Relaxed surfaces of TiCoTaO6 (Cmm2)

Miller indices refer to the conventional cell with roughly a = 6.5 Å, b = 6.4 Å, c = 9.0 Å. A slab's termination, or an adsorbate's site, needn't be the most stable one. Unless it was free, the lattice is the bulk crystal's, which may come from another functional.

A (100) slab (6 Co, 36 O, 6 Ta and 6 Ti atoms), relaxed in r2SCAN+U:
54
Lattice="6.4094 0 0 0 8.9787 0 0 0 23.9552" pbc="T T F"
O 6.404 2.909 7.532
O 6.401 5.883 7.513
O 6.399 8.937 7.511
O 1.995 1.437 8.646
O 4.397 1.437 8.641
Ti 6.406 1.433 8.636
O 2.011 7.409 8.627
O 4.388 7.409 8.639
Ta 6.405 7.408 8.638
O 2.022 4.421 8.707
O 4.373 4.418 8.709
Ta 6.402 4.364 8.733
Co 3.196 2.945 8.842
Co 3.199 5.89 8.829
Ti 3.201 8.972 8.87
O 6.403 8.902 10.045
O 6.402 2.926 10.079
O 6.405 5.944 10.074
O 3.198 2.925 10.682
O 3.196 5.925 10.672
O 3.196 8.935 10.72
Ti 6.405 0.022 11.984
O 1.274 1.467 11.985
Ti 3.2 1.457 11.982
O 5.117 1.467 11.983
Co 6.402 2.956 11.985
O 1.236 4.445 11.988
Ta 3.198 4.356 11.987
O 5.16 4.447 11.986
Co 6.403 5.917 11.985
O 1.257 7.412 11.983
Ta 3.2 7.38 11.978
O 5.143 7.41 11.982
O 3.197 8.933 13.244
O 3.201 2.918 13.286
O 3.198 5.933 13.293
O 6.399 2.925 13.891
O 6.403 5.946 13.895
O 6.402 8.902 13.926
Co 3.196 2.944 15.125
Co 3.199 5.892 15.136
Ti 3.19 8.971 15.093
Ta 6.403 4.368 15.232
O 1.993 1.439 15.318
O 4.395 1.436 15.332
Ti 6.398 1.437 15.334
O 2.022 4.422 15.252
O 4.373 4.419 15.256
O 2.01 7.41 15.34
O 4.388 7.41 15.333
Ta 6.399 7.413 15.332
O 6.404 2.913 16.437
O 6.402 5.884 16.454
O 6.401 8.939 16.46

A (100) slab (6 Co, 36 O, 6 Ta and 6 Ti atoms, net moment 16 μB), relaxed in r2SCAN+U:
54
Lattice="6.4094 0 0 0 8.9787 0 0 0 23.9552" pbc="T T F"
O 0.038 2.898 7.495
O 6.362 5.901 7.481
O 6.397 8.936 7.458
O 2.017 1.434 8.544
O 1.989 4.515 8.548
O 4.373 7.419 8.536
O 1.971 7.492 8.545
O 4.45 1.349 8.574
Ti 6.4 1.418 8.584
O 4.408 4.326 8.552
Ta 0.001 7.426 8.601
Co 3.212 2.918 8.741
Ta 6.402 4.365 8.691
Co 3.186 5.91 8.718
Ti 3.206 8.959 8.862
O 6.386 5.935 10.047
O 6.403 8.898 10.018
O 0.019 2.95 10.057
O 3.187 2.915 10.705
O 3.206 5.922 10.689
O 3.194 8.929 10.698
Ti 6.404 0.021 11.982
O 1.265 1.458 11.988
Ti 3.2 1.498 11.983
O 5.125 1.458 11.978
Co 6.402 2.961 11.986
O 1.23 4.443 11.99
Ta 3.198 4.374 11.988
O 5.166 4.445 11.983
Co 6.403 5.914 11.986
O 1.253 7.414 11.983
Ta 3.199 7.37 11.981
O 5.146 7.412 11.982
O 3.21 2.912 13.263
O 3.189 5.926 13.276
O 3.2 8.929 13.266
O 6.372 2.949 13.912
O 0.013 5.936 13.92
O 6.401 8.9 13.95
Ti 3.185 8.959 15.102
Co 3.184 2.917 15.231
Ta 6.405 4.368 15.278
Co 3.211 5.911 15.251
O 1.941 1.348 15.38
O 4.375 1.435 15.433
Ti 6.402 1.42 15.383
O 1.987 4.326 15.413
O 4.407 4.516 15.416
O 2.023 7.417 15.442
Ta 6.394 7.431 15.37
O 4.426 7.497 15.408
O 6.36 2.9 16.473
O 0.031 5.902 16.488
O 6.405 8.938 16.513

A (100) slab with H2O added as an adsorbate (6 Co, 2 H, 37 O, 6 Ta and 6 Ti atoms, net moment 8 μB), relaxed in r2SCAN+U with the first 18 atoms held:
57
Lattice="6.4094 0 0 0 8.9787 0 0 0 23.9552" pbc="T T F"
O 6.401 2.904 6.227
O 6.405 5.897 6.21
O 6.4 8.941 6.212
O 1.998 1.426 7.295
O 4.393 1.429 7.293
Ti 6.403 1.435 7.335
O 2.021 4.423 7.271
O 4.375 4.42 7.274
O 2.013 7.421 7.276
O 4.386 7.423 7.276
Ta 6.402 7.417 7.343
Co 3.196 2.926 7.421
Ta 6.402 4.369 7.419
Co 3.199 5.909 7.402
Ti 3.197 8.964 7.62
O 6.4 8.901 8.746
O 6.402 2.942 8.777
O 6.404 5.937 8.772
O 3.212 5.914 9.429
O 3.207 8.928 9.432
O 3.213 2.905 9.46
Ti 0.005 0.014 10.718
O 1.269 1.442 10.719
O 5.138 1.439 10.746
Ti 3.209 1.52 10.749
Co 0.007 2.953 10.724
O 1.238 4.442 10.719
Ta 3.208 4.359 10.746
O 5.179 4.439 10.742
Co 0.003 5.914 10.724
Ta 3.205 7.337 10.711
O 1.256 7.427 10.711
O 5.157 7.427 10.737
O 3.194 2.908 12.022
O 3.191 5.929 12.015
O 3.182 8.915 12.016
O 0.042 2.938 12.682
O 0.025 5.932 12.689
O 0.031 8.893 12.721
Ti 3.2 8.967 13.829
Ta 0.017 4.371 14.011
Co 3.215 5.909 14.049
Ti 0.018 1.414 14.103
O 4.431 1.388 14.084
Co 3.226 2.925 14.14
O 4.407 4.46 14.113
Ta 0.007 7.411 14.127
O 2.008 1.42 14.183
O 2.035 4.43 14.238
O 2.027 7.403 14.194
O 4.404 7.419 14.161
O 6.331 2.902 15.241
O 0.001 5.889 15.258
O 0.004 8.939 15.256
H 4.678 2.823 16.202
O 3.701 2.808 16.261
H 3.456 3.609 16.739

A (100) slab with H2O added as an adsorbate (6 Co, 2 H, 37 O, 6 Ta and 6 Ti atoms, net moment 8 μB), relaxed in r2SCAN+U with the first 18 atoms held:
57
Lattice="6.4094 0 0 0 8.9787 0 0 0 23.9552" pbc="T T F"
O 6.401 2.904 6.227
O 6.405 5.897 6.21
O 6.4 8.941 6.212
O 1.998 1.426 7.295
O 4.393 1.429 7.293
Ti 6.403 1.435 7.335
O 2.021 4.423 7.271
O 4.375 4.42 7.274
O 2.013 7.421 7.276
O 4.386 7.423 7.276
Ta 6.402 7.417 7.343
Co 3.196 2.926 7.421
Ta 6.402 4.369 7.419
Co 3.199 5.909 7.402
Ti 3.197 8.964 7.62
O 6.4 8.901 8.746
O 6.402 2.942 8.777
O 6.404 5.937 8.772
O 3.228 5.897 9.425
O 3.22 8.944 9.432
O 3.224 2.896 9.488
Ti 0.033 0.009 10.741
O 1.286 1.448 10.715
Co 0.02 2.953 10.725
O 1.25 4.437 10.705
Ta 3.22 4.38 10.735
O 5.187 4.436 10.748
Co 0.015 5.915 10.721
Ta 3.221 7.344 10.712
O 1.267 7.422 10.673
O 5.164 7.422 10.727
O 5.145 1.439 10.761
Ti 3.231 1.497 10.754
O 3.184 5.933 11.997
O 3.171 8.903 11.99
O 3.191 2.928 12.082
O 0.074 2.938 12.67
O 0.065 5.952 12.674
O 0.074 8.869 12.696
Ti 3.185 8.963 13.823
O 4.496 1.301 14.01
Co 3.309 2.933 13.986
Ta 0.074 4.393 13.991
O 4.471 4.549 14.018
Co 3.234 5.951 14.046
Ti 0.038 1.413 14.088
O 2 1.373 14.145
Ta 0.009 7.416 14.139
O 4.424 7.423 14.139
O 2.044 4.502 14.215
O 2.045 7.41 14.222
O 6.288 2.913 15.223
O 0.021 5.9 15.263
O 0.016 8.938 15.256
O 3.65 2.869 15.931
H 4.645 2.921 15.933
H 3.307 3.676 16.336

A (100) slab with H2O added as an adsorbate (6 Co, 2 H, 37 O, 6 Ta and 6 Ti atoms, net moment 8 μB), relaxed in r2SCAN+U with the first 18 atoms held:
57
Lattice="6.4094 0 0 0 8.9787 0 0 0 23.9552" pbc="T T F"
O 6.401 2.904 6.227
O 6.405 5.897 6.21
O 6.4 8.941 6.212
O 1.998 1.426 7.295
O 4.393 1.429 7.293
Ti 6.403 1.435 7.335
O 2.021 4.423 7.271
O 4.375 4.42 7.274
O 2.013 7.421 7.276
O 4.386 7.423 7.276
Ta 6.402 7.417 7.343
Co 3.196 2.926 7.421
Ta 6.402 4.369 7.419
Co 3.199 5.909 7.402
Ti 3.197 8.964 7.62
O 6.4 8.901 8.746
O 6.402 2.942 8.777
O 6.404 5.937 8.772
O 3.179 2.881 9.443
O 3.182 5.96 9.433
O 3.187 8.923 9.439
Ta 3.19 4.383 10.65
Ti 6.384 0.018 10.702
O 5.119 1.445 10.72
Co 6.39 2.958 10.717
O 1.218 4.439 10.714
O 5.161 4.44 10.685
Co 6.392 5.913 10.716
O 5.143 7.425 10.724
O 1.249 1.443 10.751
Ti 3.185 1.509 10.775
O 1.238 7.431 10.751
Ta 3.187 7.371 10.788
O 3.211 2.944 11.986
O 3.209 5.896 12.006
O 3.202 8.93 12.062
O 6.355 2.955 12.679
O 6.365 5.919 12.676
O 6.343 8.911 12.709
Ti 3.164 0.004 13.957
O 1.962 1.495 14.022
Co 3.182 2.961 13.98
Ta 6.383 4.382 14.043
Co 3.182 5.904 14.031
O 1.978 7.369 14.05
Ti 6.392 1.458 14.065
Ta 6.373 7.419 14.067
O 4.378 1.444 14.185
O 1.999 4.433 14.161
O 4.357 4.432 14.214
O 4.377 7.417 14.164
O 6.403 2.898 15.225
O 6.394 5.912 15.241
O 0.101 8.941 15.243
H 1.739 8.921 16.108
O 2.723 8.884 16.114
H 3.025 0.667 16.62

A (100) slab with H2O added as an adsorbate (6 Co, 2 H, 37 O, 6 Ta and 6 Ti atoms, net moment 8 μB), relaxed in r2SCAN+U with the first 18 atoms held:
57
Lattice="6.4094 0 0 0 8.9787 0 0 0 23.9552" pbc="T T F"
O 6.401 2.904 6.227
O 6.405 5.897 6.21
O 6.4 8.941 6.212
O 1.998 1.426 7.295
O 4.393 1.429 7.293
Ti 6.403 1.435 7.335
O 2.021 4.423 7.271
O 4.375 4.42 7.274
O 2.013 7.421 7.276
O 4.386 7.423 7.276
Ta 6.402 7.417 7.343
Co 3.196 2.926 7.421
Ta 6.402 4.369 7.419
Co 3.199 5.909 7.402
Ti 3.197 8.964 7.62
O 6.4 8.901 8.746
O 6.402 2.942 8.777
O 6.404 5.937 8.772
O 3.186 2.861 9.444
O 3.187 5.982 9.433
O 3.191 8.92 9.436
Ta 3.195 4.395 10.585
Ti 6.385 0.018 10.656
O 5.135 1.45 10.74
Co 6.398 2.964 10.705
O 1.221 4.439 10.684
O 5.17 4.436 10.666
Co 6.397 5.905 10.696
O 5.156 7.421 10.743
O 1.242 1.443 10.763
O 1.23 7.425 10.764
Ti 3.19 1.494 10.851
Ta 3.189 7.412 10.852
O 3.204 2.975 11.981
O 3.216 5.882 11.998
O 3.202 8.935 12.059
O 6.386 2.983 12.703
O 6.373 5.889 12.684
O 6.345 8.925 12.74
Ti 6.376 1.525 13.921
Ta 6.386 7.359 13.935
O 1.955 1.502 14.022
Co 3.19 2.963 13.968
Co 3.193 5.903 14.003
O 1.97 7.354 14.009
O 4.415 1.478 14.082
Ti 3.155 0.03 14.216
O 2.005 4.435 14.175
O 4.372 4.439 14.207
Ta 6.395 4.379 14.168
O 4.403 7.413 14.159
O 6.398 2.863 15.246
O 6.408 5.943 15.262
O 0.089 8.927 15.292
H 0.827 0.007 15.921
O 2.902 8.977 16.047
H 3.389 8.36 16.601

A (100) slab with NH3 added as an adsorbate (6 Co, 3 H, 1 N, 36 O, 6 Ta and 6 Ti atoms, net moment 8 μB), relaxed in r2SCAN+U with the first 18 atoms held:
58
Lattice="6.4094 0 0 0 8.9787 0 0 0 23.9552" pbc="T T F"
O 6.401 2.904 6.227
O 6.405 5.897 6.21
O 6.4 8.941 6.212
O 1.998 1.426 7.295
O 4.393 1.429 7.293
Ti 6.403 1.435 7.335
O 2.021 4.423 7.271
O 4.375 4.42 7.274
O 2.013 7.421 7.276
O 4.386 7.423 7.276
Ta 6.402 7.417 7.343
Co 3.196 2.926 7.421
Ta 6.402 4.369 7.419
Co 3.199 5.909 7.402
Ti 3.197 8.964 7.62
O 6.4 8.901 8.746
O 6.402 2.942 8.777
O 6.404 5.937 8.772
O 3.203 5.907 9.427
O 3.203 8.929 9.429
O 3.203 2.91 9.461
Ti 6.406 0.015 10.721
O 1.264 1.441 10.727
O 5.134 1.44 10.736
Ti 3.204 1.522 10.745
Co 0 2.952 10.726
O 1.234 4.441 10.732
O 5.174 4.44 10.741
Co 6.408 5.914 10.726
Ta 3.202 7.333 10.699
O 1.253 7.43 10.717
O 5.154 7.426 10.725
Ta 3.203 4.356 10.759
O 3.197 2.901 12.025
O 3.198 5.934 12.012
O 3.195 8.915 12.006
O 0.013 2.931 12.687
O 0.012 5.936 12.689
O 0.003 8.893 12.722
Ti 3.197 8.96 13.812
Ta 0.003 4.379 14.014
Co 3.212 5.907 14.044
Ti 0.003 1.43 14.109
O 4.411 1.395 14.138
O 4.405 4.463 14.144
Ta 0.002 7.422 14.128
O 1.99 1.388 14.171
Co 3.209 2.925 14.166
O 2.028 4.44 14.188
O 2.02 7.41 14.182
O 4.397 7.415 14.177
O 6.385 2.909 15.242
O 0.011 5.894 15.261
O 6.403 8.939 15.269
N 3.431 2.903 16.306
H 4.435 2.88 16.462
H 3.009 2.091 16.739
H 3.045 3.73 16.743

A (100) slab with NH3 added as an adsorbate (6 Co, 3 H, 1 N, 36 O, 6 Ta and 6 Ti atoms, net moment 8 μB), relaxed in r2SCAN+U with the first 18 atoms held:
58
Lattice="6.4094 0 0 0 8.9787 0 0 0 23.9552" pbc="T T F"
O 6.401 2.904 6.227
O 6.405 5.897 6.21
O 6.4 8.941 6.212
O 1.998 1.426 7.295
O 4.393 1.429 7.293
Ti 6.403 1.435 7.335
O 2.021 4.423 7.271
O 4.375 4.42 7.274
O 2.013 7.421 7.276
O 4.386 7.423 7.276
Ta 6.402 7.417 7.343
Co 3.196 2.926 7.421
Ta 6.402 4.369 7.419
Co 3.199 5.909 7.402
Ti 3.197 8.964 7.62
O 6.4 8.901 8.746
O 6.402 2.942 8.777
O 6.404 5.937 8.772
O 3.21 5.888 9.426
O 3.206 8.942 9.43
O 3.207 2.902 9.491
Ti 6.389 0.008 10.74
O 1.271 1.442 10.729
O 5.13 1.439 10.745
Ti 3.188 1.498 10.747
Co 0.002 2.951 10.73
O 1.239 4.437 10.731
O 5.175 4.436 10.745
Co 0.002 5.913 10.727
Ta 3.195 7.335 10.694
O 1.257 7.422 10.693
O 5.154 7.423 10.711
Ta 3.208 4.37 10.757
O 3.199 5.94 12
O 3.192 8.903 11.983
O 3.195 2.914 12.084
O 0.023 2.925 12.676
O 0.024 5.952 12.68
O 0.019 8.871 12.704
Ti 3.201 8.937 13.805
Co 3.232 2.926 14.006
Ta 0.018 4.369 14.008
Co 3.218 5.936 14.043
O 4.456 1.319 14.105
Ti 0.012 1.394 14.098
O 4.441 4.534 14.09
Ta 0.006 7.397 14.138
O 1.972 1.318 14.151
O 2.008 4.514 14.151
O 2.028 7.408 14.2
O 4.407 7.411 14.168
O 6.377 2.899 15.235
O 0.01 5.892 15.274
O 6.407 8.917 15.271
N 3.362 2.926 15.965
H 4.359 2.86 16.175
H 2.841 2.134 16.325
H 2.961 3.787 16.319

A (100) slab with NH3 added as an adsorbate (6 Co, 3 H, 1 N, 36 O, 6 Ta and 6 Ti atoms, net moment 8 μB), relaxed in r2SCAN+U with the first 18 atoms held:
58
Lattice="6.4094 0 0 0 8.9787 0 0 0 23.9552" pbc="T T F"
O 6.401 2.904 6.227
O 6.405 5.897 6.21
O 6.4 8.941 6.212
O 1.998 1.426 7.295
O 4.393 1.429 7.293
Ti 6.403 1.435 7.335
O 2.021 4.423 7.271
O 4.375 4.42 7.274
O 2.013 7.421 7.276
O 4.386 7.423 7.276
Ta 6.402 7.417 7.343
Co 3.196 2.926 7.421
Ta 6.402 4.369 7.419
Co 3.199 5.909 7.402
Ti 3.197 8.964 7.62
O 6.4 8.901 8.746
O 6.402 2.942 8.777
O 6.404 5.937 8.772
O 3.202 2.925 9.448
O 3.202 5.922 9.441
O 3.199 8.919 9.429
Ti 0 0.021 10.72
O 1.261 1.447 10.716
O 5.13 1.444 10.722
Ti 3.203 1.517 10.695
Co 6.403 2.955 10.725
O 1.229 4.442 10.732
O 5.169 4.443 10.738
Co 6.405 5.917 10.727
Ta 3.202 7.331 10.748
O 1.251 7.434 10.73
O 5.152 7.43 10.737
Ta 3.199 4.375 10.754
O 3.192 2.891 11.997
O 3.193 5.924 12.04
O 3.191 8.938 12.008
O 6.4 2.936 12.686
O 0.001 5.946 12.689
O 0 8.913 12.718
Ti 3.197 8.969 13.818
Co 3.191 2.92 14.012
Ta 6.403 4.371 14.018
Ti 6.401 1.445 14.141
O 4.376 4.395 14.144
Ta 6.402 7.437 14.097
O 1.994 1.435 14.176
O 4.391 1.434 14.17
O 2.001 4.399 14.17
Co 3.197 5.911 14.187
O 2.008 7.447 14.197
O 4.4 7.473 14.16
O 6.39 2.918 15.246
O 6.373 5.906 15.258
O 6.405 8.947 15.265
N 3.408 5.91 16.324
H 4.408 5.845 16.499
H 2.946 5.11 16.736
H 3.047 6.747 16.763

A (100) slab with NH3 added as an adsorbate (6 Co, 3 H, 1 N, 36 O, 6 Ta and 6 Ti atoms, net moment 8 μB), relaxed in r2SCAN+U with the first 18 atoms held:
58
Lattice="6.4094 0 0 0 8.9787 0 0 0 23.9552" pbc="T T F"
O 6.401 2.904 6.227
O 6.405 5.897 6.21
O 6.4 8.941 6.212
O 1.998 1.426 7.295
O 4.393 1.429 7.293
Ti 6.403 1.435 7.335
O 2.021 4.423 7.271
O 4.375 4.42 7.274
O 2.013 7.421 7.276
O 4.386 7.423 7.276
Ta 6.402 7.417 7.343
Co 3.196 2.926 7.421
Ta 6.402 4.369 7.419
Co 3.199 5.909 7.402
Ti 3.197 8.964 7.62
O 6.4 8.901 8.746
O 6.402 2.942 8.777
O 6.404 5.937 8.772
O 3.203 2.878 9.442
O 3.204 5.96 9.431
O 3.2 8.923 9.437
Ta 3.201 4.384 10.64
Ti 6.398 0.018 10.701
O 1.262 1.445 10.732
O 5.133 1.443 10.742
Co 6.406 2.958 10.718
O 1.231 4.44 10.693
O 5.171 4.439 10.703
Co 6.406 5.913 10.717
O 1.249 7.427 10.734
O 5.156 7.427 10.744
Ti 3.194 1.507 10.782
Ta 3.197 7.376 10.791
O 3.193 2.948 11.985
O 3.196 5.897 12.005
O 3.196 8.928 12.059
O 0.009 2.958 12.68
O 0.004 5.92 12.679
O 0.01 8.911 12.712
Ti 3.196 0.015 13.975
Co 3.205 2.966 13.975
Ta 0.003 4.38 14.041
Co 3.206 5.904 14.019
O 1.996 1.469 14.131
O 4.417 1.486 14.084
Ti 6.402 1.452 14.077
O 2.007 7.393 14.149
O 4.401 7.385 14.109
Ta 6.404 7.422 14.07
O 2.029 4.434 14.199
O 4.387 4.436 14.177
O 6.405 2.902 15.233
O 6.404 5.91 15.249
O 6.37 8.944 15.246
N 3.398 8.948 16.202
H 4.4 8.973 16.384
H 3.011 8.108 16.616
H 2.965 0.768 16.651

A (100) slab with NH3 added as an adsorbate (6 Co, 3 H, 1 N, 36 O, 6 Ta and 6 Ti atoms, net moment 8 μB), relaxed in r2SCAN+U with the first 18 atoms held:
58
Lattice="6.4094 0 0 0 8.9787 0 0 0 23.9552" pbc="T T F"
O 6.401 2.904 6.227
O 6.405 5.897 6.21
O 6.4 8.941 6.212
O 1.998 1.426 7.295
O 4.393 1.429 7.293
Ti 6.403 1.435 7.335
O 2.021 4.423 7.271
O 4.375 4.42 7.274
O 2.013 7.421 7.276
O 4.386 7.423 7.276
Ta 6.402 7.417 7.343
Co 3.196 2.926 7.421
Ta 6.402 4.369 7.419
Co 3.199 5.909 7.402
Ti 3.197 8.964 7.62
O 6.4 8.901 8.746
O 6.402 2.942 8.777
O 6.404 5.937 8.772
O 3.216 5.898 9.427
O 3.21 8.938 9.425
O 3.214 2.91 9.479
Ti 0.007 0.004 10.715
O 1.268 1.442 10.719
Co 0.01 2.946 10.722
O 1.237 4.437 10.732
Co 0.005 5.918 10.713
Ta 3.205 7.338 10.701
O 1.253 7.423 10.686
O 5.16 7.426 10.723
O 5.144 1.435 10.752
Ti 3.21 1.513 10.76
Ta 3.211 4.363 10.77
O 5.184 4.436 10.758
O 3.184 5.942 11.999
O 3.171 8.91 11.985
O 3.199 2.903 12.058
O 0.051 2.905 12.71
O 0.032 5.963 12.685
O 0.052 8.877 12.731
Ti 3.189 8.964 13.819
Ta 0.025 4.452 13.914
Ti 0.014 1.353 14.018
O 4.449 4.562 14.05
O 4.49 1.272 14.075
Co 3.244 2.934 14.106
Co 3.215 5.943 14.059
O 4.41 7.422 14.147
O 1.964 1.344 14.206
O 1.986 4.519 14.175
Ta 0.001 7.427 14.224
O 2.022 7.411 14.21
O 6.257 2.928 15.298
O 6.403 5.889 15.285
O 0.004 8.942 15.305
H 5.374 2.905 15.755
N 3.526 2.948 16
H 2.966 2.181 16.372
H 3.089 3.797 16.357

A (100) slab with NH3 added as an adsorbate (6 Co, 3 H, 1 N, 36 O, 6 Ta and 6 Ti atoms, net moment 10 μB), relaxed in r2SCAN+U with the first 18 atoms held:
58
Lattice="6.4094 0 0 0 8.9787 0 0 0 23.9552" pbc="T T F"
O 6.401 2.904 6.227
O 6.405 5.897 6.21
O 6.4 8.941 6.212
O 1.998 1.426 7.295
O 4.393 1.429 7.293
Ti 6.403 1.435 7.335
O 2.021 4.423 7.271
O 4.375 4.42 7.274
O 2.013 7.421 7.276
O 4.386 7.423 7.276
Ta 6.402 7.417 7.343
Co 3.196 2.926 7.421
Ta 6.402 4.369 7.419
Co 3.199 5.909 7.402
Ti 3.197 8.964 7.62
O 6.4 8.901 8.746
O 6.402 2.942 8.777
O 6.404 5.937 8.772
O 3.203 2.929 9.447
O 3.202 5.922 9.449
O 3.201 8.915 9.43
Ti -0.001 0.022 10.724
O 1.263 1.448 10.708
O 5.131 1.444 10.718
Ti 3.202 1.515 10.694
Co 6.405 2.954 10.724
O 1.233 4.443 10.734
O 5.17 4.444 10.742
Co 6.408 5.918 10.729
Ta 3.203 7.334 10.748
O 1.253 7.433 10.728
O 5.153 7.43 10.738
Ta 3.201 4.369 10.753
O 3.195 2.887 11.992
O 3.192 8.943 11.999
O 3.197 5.929 12.059
O 0.002 2.93 12.684
O 0.012 5.943 12.69
O 0.012 8.918 12.716
Ti 3.204 0.005 13.811
Co 3.202 2.899 14.012
Ta 0.006 4.363 14.01
O 4.396 4.35 14.128
Ta 0.004 7.451 14.096
O 4.422 7.515 14.149
Ti 0.003 1.448 14.155
O 2.002 1.437 14.181
O 4.404 1.432 14.17
O 2.004 4.347 14.162
Co 3.217 5.902 14.154
O 2.005 7.487 14.196
O 6.396 2.914 15.254
O 6.376 5.906 15.251
O 0.002 8.956 15.275
N 3.372 5.908 16.255
H 4.367 5.877 16.466
H 2.911 5.097 16.649
H 2.961 6.739 16.662

A (100) slab with NH3 added as an adsorbate (6 Co, 3 H, 1 N, 36 O, 6 Ta and 6 Ti atoms, net moment 8 μB), relaxed in r2SCAN+U with the first 18 atoms held:
58
Lattice="6.4094 0 0 0 8.9787 0 0 0 23.9552" pbc="T T F"
O 6.401 2.904 6.227
O 6.405 5.897 6.21
O 6.4 8.941 6.212
O 1.998 1.426 7.295
O 4.393 1.429 7.293
Ti 6.403 1.435 7.335
O 2.021 4.423 7.271
O 4.375 4.42 7.274
O 2.013 7.421 7.276
O 4.386 7.423 7.276
Ta 6.402 7.417 7.343
Co 3.196 2.926 7.421
Ta 6.402 4.369 7.419
Co 3.199 5.909 7.402
Ti 3.197 8.964 7.62
O 6.4 8.901 8.746
O 6.402 2.942 8.777
O 6.404 5.937 8.772
O 3.204 2.937 9.442
O 3.2 8.907 9.431
O 3.203 5.926 9.465
Ti 0 0.026 10.731
O 5.129 1.445 10.708
O 1.264 1.454 10.694
Ti 3.2 1.513 10.687
Co 6.403 2.955 10.723
O 1.233 4.447 10.736
O 5.167 4.448 10.742
Co 6.407 5.921 10.727
O 1.254 7.43 10.726
O 5.151 7.432 10.744
Ta 3.2 4.363 10.754
Ta 3.201 7.341 10.759
O 3.192 2.881 11.985
O 3.185 8.953 11.991
O 3.192 5.931 12.092
O 6.398 2.92 12.672
O 0.008 5.953 12.682
O 0.038 8.932 12.703
Ti 3.207 0.014 13.807
Co 3.189 2.908 13.998
Ta 0.004 4.362 13.994
O 1.963 4.312 14.136
O 4.375 4.376 14.075
Co 3.218 5.909 14.059
Ta 0.008 7.457 14.086
O 4.452 7.578 14.13
O 4.404 1.436 14.151
Ti 0.001 1.454 14.15
O 2.001 1.451 14.192
O 2.025 7.458 14.166
O 6.346 2.921 15.246
O 6.361 5.912 15.242
O 0.046 8.958 15.267
N 3.329 5.887 15.99
H 4.322 5.856 16.221
H 2.847 5.065 16.336
H 2.89 6.721 16.366

A (100) slab with NH3 added as an adsorbate (6 Co, 3 H, 1 N, 36 O, 6 Ta and 6 Ti atoms, net moment 6 μB), relaxed in r2SCAN+U with the first 18 atoms held:
58
Lattice="6.4094 0 0 0 8.9787 0 0 0 23.9552" pbc="T T F"
O 6.401 2.904 6.227
O 6.405 5.897 6.21
O 6.4 8.941 6.212
O 1.998 1.426 7.295
O 4.393 1.429 7.293
Ti 6.403 1.435 7.335
O 2.021 4.423 7.271
O 4.375 4.42 7.274
O 2.013 7.421 7.276
O 4.386 7.423 7.276
Ta 6.402 7.417 7.343
Co 3.196 2.926 7.421
Ta 6.402 4.369 7.419
Co 3.199 5.909 7.402
Ti 3.197 8.964 7.62
O 6.4 8.901 8.746
O 6.402 2.942 8.777
O 6.404 5.937 8.772
O 3.204 2.936 9.444
O 3.202 8.909 9.431
O 3.204 5.926 9.465
Ti 6.409 0.024 10.726
O 5.131 1.448 10.708
O 1.265 1.45 10.698
Ti 3.203 1.512 10.686
Co 6.406 2.956 10.721
O 1.235 4.446 10.731
O 5.17 4.447 10.742
Co 0 5.921 10.724
O 1.255 7.436 10.726
O 5.153 7.431 10.739
Ta 3.202 4.364 10.756
Ta 3.203 7.336 10.763
O 3.193 2.883 11.987
O 3.193 8.953 11.996
O 3.193 5.932 12.09
O 0.006 2.924 12.673
O 0.019 5.952 12.673
O 0.008 8.927 12.705
Ti 3.208 8.976 13.809
Co 3.207 2.934 13.996
Ta 0.004 4.372 13.99
Ti 0.007 1.452 14.14
O 2.018 4.404 14.113
O 4.399 4.398 14.072
Co 3.215 5.913 14.06
Ta 0.007 7.443 14.083
O 4.411 7.467 14.101
O 2.006 1.442 14.172
O 4.404 1.441 14.164
O 2.014 7.46 14.151
O 6.407 2.93 15.234
O 6.377 5.908 15.243
O 6.407 8.947 15.256
N 3.309 5.897 15.968
H 4.298 5.847 16.212
H 2.806 5.091 16.324
H 2.888 6.738 16.345

A (100) slab (6 Co, 36 O, 6 Ta and 6 Ti atoms, net moment 8 μB), relaxed in r2SCAN+U with the first 18 atoms held:
54
Lattice="6.4094 0 0 0 8.9787 0 0 0 23.9552" pbc="T T F"
O 6.401 2.904 6.227
O 6.405 5.897 6.21
O 6.4 8.941 6.212
O 1.998 1.426 7.295
O 4.393 1.429 7.293
Ti 6.403 1.435 7.335
O 2.021 4.423 7.271
O 4.375 4.42 7.274
O 2.013 7.421 7.276
O 4.386 7.423 7.276
Ta 6.402 7.417 7.343
Co 3.196 2.926 7.421
Ta 6.402 4.369 7.419
Co 3.199 5.909 7.402
Ti 3.197 8.964 7.62
O 6.4 8.901 8.746
O 6.402 2.942 8.777
O 6.404 5.937 8.772
O 3.2 5.926 9.433
O 3.199 8.925 9.435
O 3.2 2.906 9.451
Ti 6.403 0.017 10.726
O 1.264 1.444 10.728
O 5.129 1.443 10.731
Ti 3.2 1.516 10.73
Co 6.404 2.956 10.727
O 1.231 4.443 10.725
Ta 3.199 4.369 10.726
O 5.168 4.442 10.727
Co 6.404 5.915 10.728
Ta 3.2 7.34 10.732
O 1.252 7.432 10.728
O 5.15 7.428 10.729
O 3.197 2.911 12.006
O 3.199 5.92 12.02
O 3.198 8.926 12.027
O 6.407 2.946 12.681
O 6.407 5.933 12.683
O 6.403 8.899 12.711
Ti 3.2 8.968 13.841
Co 3.2 2.933 14.035
Ta 6.405 4.375 14.036
Ti 6.407 1.44 14.122
Co 3.201 5.905 14.07
Ta 6.404 7.422 14.112
O 2.002 1.429 14.163
O 4.397 1.432 14.16
O 2.025 4.427 14.196
O 4.378 4.426 14.189
O 2.015 7.416 14.179
O 4.389 7.418 14.179
O 6.403 2.906 15.23
O 6.407 5.899 15.246
O 6.404 8.943 15.246
